Relaxed structures: I41/amd YSi2(001) on I-42d CuAlSe2(110)

8 cells of YSi2(001) on 3 of CuAlSe2(110), with [100] along [1-10]; the film is strained by +4.5% and −0.3% in the plane and −3.1% along its normal. The learned potential PET-MAD placed the film on the substrate, for up to three pairs of terminations. DFT then relaxed up to 6 Å on each side of the interface, with the rest of the substrate held and the rest of the film rigid, and the same atoms of each slab alone.

The interface (36 Al, 36 Cu, 72 Se, 64 Si and 32 Y atoms), relaxed in r2SCAN+rVV10:
240
Lattice="4.59 6.4109 0 -15.7264 6.4109 0 0 0 50.4" pbc="T T F"
Se -3.34 2.434 6.773
Se -12.294 8.845 6.773
Se -5.522 8.845 6.773
Se -7.859 5.699 7.169
Se -1.087 5.699 7.169
Se -10.041 12.11 7.169
Cu -8.258 3.404 7.78
Cu -1.486 3.404 7.78
Al -12.653 6.84 7.813
Al -5.881 6.84 7.813
Al 0.891 6.84 7.813
Cu -10.44 9.815 7.78
Cu -4.232 2.913 8.916
Cu -13.186 9.324 8.916
Cu -6.414 9.324 8.916
Se -11.206 5.476 9.106
Se -4.434 5.477 9.106
Se 2.338 5.477 9.106
Al -9 6.397 9.121
Al -2.228 6.397 9.121
Al 4.545 6.397 9.121
Se 0.108 2.388 9.177
Se -8.847 8.799 9.177
Se -2.075 8.799 9.177
Cu -12.331 6.386 11.029
Cu -5.559 6.386 11.029
Cu 1.213 6.386 11.029
Se -3.317 2.397 11.11
Al -7.829 3.22 11.087
Al -1.056 3.22 11.087
Se -7.846 5.612 11.102
Se -1.074 5.612 11.102
Se -12.271 8.808 11.11
Se -5.499 8.808 11.11
Al -10.011 9.631 11.087
Se -10.028 12.023 11.102
Cu 0 0 13.065
Se 0.033 2.411 13.057
Al -4.477 3.205 13.065
Al 2.295 3.206 13.065
Se -11.226 5.603 13.073
Se -4.454 5.603 13.073
Se 2.318 5.603 13.073
Cu -8.954 6.411 13.065
Cu -2.182 6.411 13.065
Se -8.921 8.822 13.057
Se -2.149 8.822 13.057
Al -6.659 9.616 13.065
Se -3.362 2.397 15.028
Cu -7.863 3.205 15.036
Cu -1.091 3.206 15.036
Se -7.83 5.616 15.044
Se -1.058 5.616 15.044
Al -12.34 6.411 15.036
Al -5.568 6.411 15.036
Al 1.204 6.411 15.036
Se -12.317 8.809 15.028
Se -5.545 8.809 15.028
Cu -10.045 9.616 15.036
Se -10.012 12.027 15.044
Al 0 0 17.007
Se 0.023 2.397 17.016
Cu -4.477 3.205 17.007
Cu 2.295 3.206 17.007
Se -11.216 5.616 16.999
Se -4.444 5.616 16.999
Se 2.328 5.616 16.999
Al -8.954 6.411 17.007
Al -2.182 6.411 17.007
Se -8.931 8.809 17.016
Se -2.159 8.809 17.016
Cu -6.659 9.616 17.007
Se -3.353 2.411 18.987
Al -7.863 3.205 18.979
Al -1.091 3.206 18.979
Se -7.84 5.603 18.971
Se -1.068 5.603 18.971
Cu -12.34 6.411 18.979
Cu -5.568 6.411 18.979
Cu 1.204 6.411 18.979
Se -12.307 8.822 18.987
Se -5.535 8.822 18.987
Al -10.045 9.616 18.979
Se -10.022 12.014 18.971
Cu 0 0 20.95
Se 0.033 2.411 20.942
Al -4.477 3.205 20.95
Al 2.295 3.206 20.95
Cu -8.954 6.411 20.95
Cu -2.182 6.411 20.95
Se -8.921 8.822 20.942
Se -2.149 8.822 20.942
Al -6.659 9.616 20.95
Se -11.226 5.603 20.958
Se -4.454 5.603 20.958
Se 2.318 5.603 20.958
Se -3.362 2.397 22.913
Cu -7.863 3.205 22.921
Cu -1.091 3.206 22.921
Se -7.83 5.616 22.929
Se -1.058 5.616 22.929
Al -12.34 6.411 22.921
Al -5.568 6.411 22.921
Al 1.204 6.411 22.921
Se -12.317 8.809 22.913
Se -5.545 8.809 22.913
Cu -10.045 9.616 22.921
Se -10.012 12.027 22.929
Se 0.067 2.395 24.83
Se 2.355 5.574 24.823
Al -0.002 0.011 24.887
Cu -4.49 3.225 24.888
Se -11.199 5.616 24.901
Se -4.456 5.63 24.906
Al -2.174 6.411 24.906
Se -8.924 8.811 24.919
Se -2.162 8.824 24.88
Cu -13.404 9.595 24.896
Cu -6.649 9.617 24.892
Al -8.912 6.396 24.953
Al -1.114 3.247 26.711
Cu 1.094 6.375 26.668
Se -3.292 2.331 26.777
Cu -12.399 6.397 26.831
Se -5.5 8.794 26.848
Al -10.093 9.676 26.843
Se -1.129 5.599 26.877
Se -12.316 8.81 26.865
Al -3.221 9.583 26.902
Se -10.095 12.072 26.903
Se -7.83 5.602 27.006
Cu -5.509 6.366 26.983
Se -1.847 8.587 28.622
Al -6.754 9.83 28.638
Se 0.043 2.421 28.655
Al 2.242 3.351 28.734
Se 2.189 5.694 28.688
Se -4.249 5.382 28.819
Cu -9.273 6.544 28.761
Se -9.019 8.983 28.842
Al -4.208 3.035 28.897
Se -11.519 5.755 28.944
Cu 4.432 6.433 28.97
Cu -2.274 6.448 29.799
Si -5.687 8.919 30.57
Si -2.786 1.98 30.775
Si -0.502 5.226 30.815
Si -12.555 8.966 30.891
Si -10.241 12.179 30.854
Si -6.094 4.398 30.974
Si -9.27 6.653 31.111
Si -3.849 7.667 31.064
Y 2.449 5.563 31.47
Y 0.073 2.332 31.563
Y -12.144 6.29 31.932
Y -3.295 4.791 31.966
Y -0.997 8.005 32.019
Y -9.884 9.469 31.998
Si -6.959 9.843 32.338
Y -8.703 4.026 32.364
Y -6.606 6.964 32.358
Si -2.676 1.925 33.065
Si -0.383 5.127 33.089
Si -12.863 9.219 33.126
Si -10.478 12.355 33.1
Si -5.933 4.256 33.242
Si -3.773 7.556 33.323
Si -9.431 6.755 33.363
Si -1.605 3.58 34.406
Si -10.739 5.004 34.356
Si 0.699 6.779 34.409
Si -13.989 7.588 34.416
Si -8.189 8.542 34.359
Si -11.689 10.809 34.416
Si -4.896 5.903 34.492
Si -2.573 9.158 34.493
Y -1.074 0.772 35.513
Y 1.19 3.998 35.526
Y -4.407 3.156 35.605
Y -7.791 5.575 35.636
Y -2.119 6.372 35.582
Y -11.116 7.959 35.599
Y -5.458 8.763 35.595
Y -8.867 11.198 35.607
Si -1.604 3.568 36.722
Si -10.615 5.171 36.722
Si -4.962 5.973 36.722
Si 0.691 6.774 36.722
Si -13.972 7.575 36.722
Si -8.32 8.377 36.722
Si -2.667 9.178 36.722
Si -11.677 10.781 36.722
Si 0.08 2.374 37.843
Si -8.931 3.976 37.843
Si -3.278 4.778 37.843
Si 2.375 5.579 37.843
Si -12.289 6.38 37.843
Si -6.636 7.182 37.843
Si -0.983 7.983 37.843
Si -9.994 9.586 37.843
Y -2.751 1.973 39
Y -6.109 4.377 39
Y -0.456 5.178 39
Y -9.467 6.781 39
Y -3.814 7.582 39
Y -12.825 9.185 39
Y -7.172 9.986 39
Y -10.53 12.39 39
Si 0.077 2.373 40.135
Si -8.934 3.976 40.135
Si -3.281 4.777 40.135
Si 2.372 5.579 40.135
Si -12.292 6.38 40.135
Si -6.639 7.181 40.135
Si -0.986 7.983 40.135
Si -9.997 9.585 40.135
Si -1.072 0.773 41.384
Si -4.43 3.177 41.384
Si 1.223 3.978 41.384
Si -7.788 5.581 41.384
Si -2.135 6.382 41.384
Si -11.146 7.985 41.384
Si -5.493 8.786 41.384
Si -8.851 11.191 41.384
Y -1.602 3.572 42.554
Y -10.612 5.175 42.554
Y -4.959 5.976 42.554
Y 0.693 6.777 42.554
Y -13.97 7.579 42.554
Y -8.317 8.38 42.554
Y -2.664 9.181 42.554
Y -11.675 10.784 42.554
Si -1.073 0.762 43.66
Si -4.431 3.167 43.66
Si 1.222 3.968 43.66
Si -7.788 5.571 43.66
Si -2.136 6.372 43.66
Si -11.146 7.975 43.66
Si -5.494 8.776 43.66
Si -8.851 11.18 43.66

The strained slab of I41/amd YSi2(001) alone (64 Si and 32 Y atoms), relaxed in r2SCAN+rVV10:
96
Lattice="4.59 6.4109 0 -15.7264 6.4109 0 0 0 25.92" pbc="T T F"
Si -2.696 1.945 6.603
Si -6.054 4.349 6.603
Si -0.401 5.15 6.603
Si -9.412 6.753 6.603
Si -3.759 7.554 6.603
Si -12.77 9.157 6.603
Si -7.117 9.958 6.603
Si -10.475 12.362 6.603
Y 0.128 2.348 7.699
Y -8.883 3.95 7.699
Y -3.23 4.752 7.699
Y 2.423 5.553 7.699
Y -12.24 6.354 7.699
Y -6.588 7.156 7.699
Y -0.935 7.957 7.699
Y -9.945 9.56 7.699
Si -2.701 1.95 8.856
Si -6.059 4.354 8.856
Si -0.406 5.155 8.856
Si -9.417 6.758 8.856
Si -3.764 7.56 8.856
Si -12.774 9.162 8.856
Si -7.122 9.964 8.856
Si -10.479 12.368 8.856
Si -1.542 3.545 10.119
Si -10.552 5.147 10.119
Si -4.9 5.949 10.119
Si 0.753 6.75 10.119
Si -13.91 7.551 10.119
Si -8.257 8.353 10.119
Si -2.605 9.154 10.119
Si -11.615 10.757 10.119
Y -1.012 0.74 11.27
Y -4.37 3.144 11.27
Y 1.283 3.946 11.27
Y -7.728 5.549 11.27
Y -2.075 6.35 11.27
Y -11.086 7.953 11.269
Y -5.433 8.754 11.27
Y -8.791 11.158 11.27
Si -1.546 3.543 12.396
Si -10.557 5.145 12.396
Si -4.904 5.947 12.396
Si 0.749 6.748 12.396
Si -13.915 7.55 12.396
Si -8.262 8.351 12.396
Si -2.609 9.152 12.396
Si -11.62 10.755 12.396
Si 0.137 2.348 13.517
Si -8.873 3.95 13.517
Si -3.221 4.752 13.517
Si 2.432 5.553 13.517
Si -12.231 6.355 13.517
Si -6.578 7.156 13.517
Si -0.926 7.957 13.517
Si -9.936 9.56 13.517
Y -2.693 1.947 14.674
Y -6.051 4.351 14.674
Y -0.398 5.153 14.674
Y -9.409 6.755 14.674
Y -3.756 7.557 14.674
Y -12.767 9.159 14.674
Y -7.114 9.961 14.674
Y -10.472 12.365 14.674
Si 0.134 2.347 15.809
Si -8.876 3.95 15.809
Si -3.224 4.752 15.809
Si 2.429 5.553 15.809
Si -12.234 6.354 15.809
Si -6.581 7.156 15.809
Si -0.929 7.957 15.809
Si -9.939 9.56 15.809
Si -1.015 0.747 17.058
Si -4.372 3.151 17.058
Si 1.28 3.953 17.058
Si -7.73 5.555 17.058
Si -2.077 6.357 17.058
Si -11.088 7.959 17.058
Si -5.435 8.761 17.058
Si -8.793 11.165 17.058
Y -1.544 3.546 18.228
Y -10.555 5.149 18.228
Y -4.902 5.95 18.228
Y 0.751 6.752 18.228
Y -13.912 7.553 18.228
Y -8.26 8.354 18.228
Y -2.607 9.156 18.228
Y -11.617 10.758 18.228
Si -1.015 0.737 19.334
Si -4.373 3.141 19.334
Si 1.28 3.942 19.334
Si -7.731 5.545 19.334
Si -2.078 6.346 19.334
Si -11.089 7.949 19.334
Si -5.436 8.75 19.334
Si -8.794 11.155 19.334
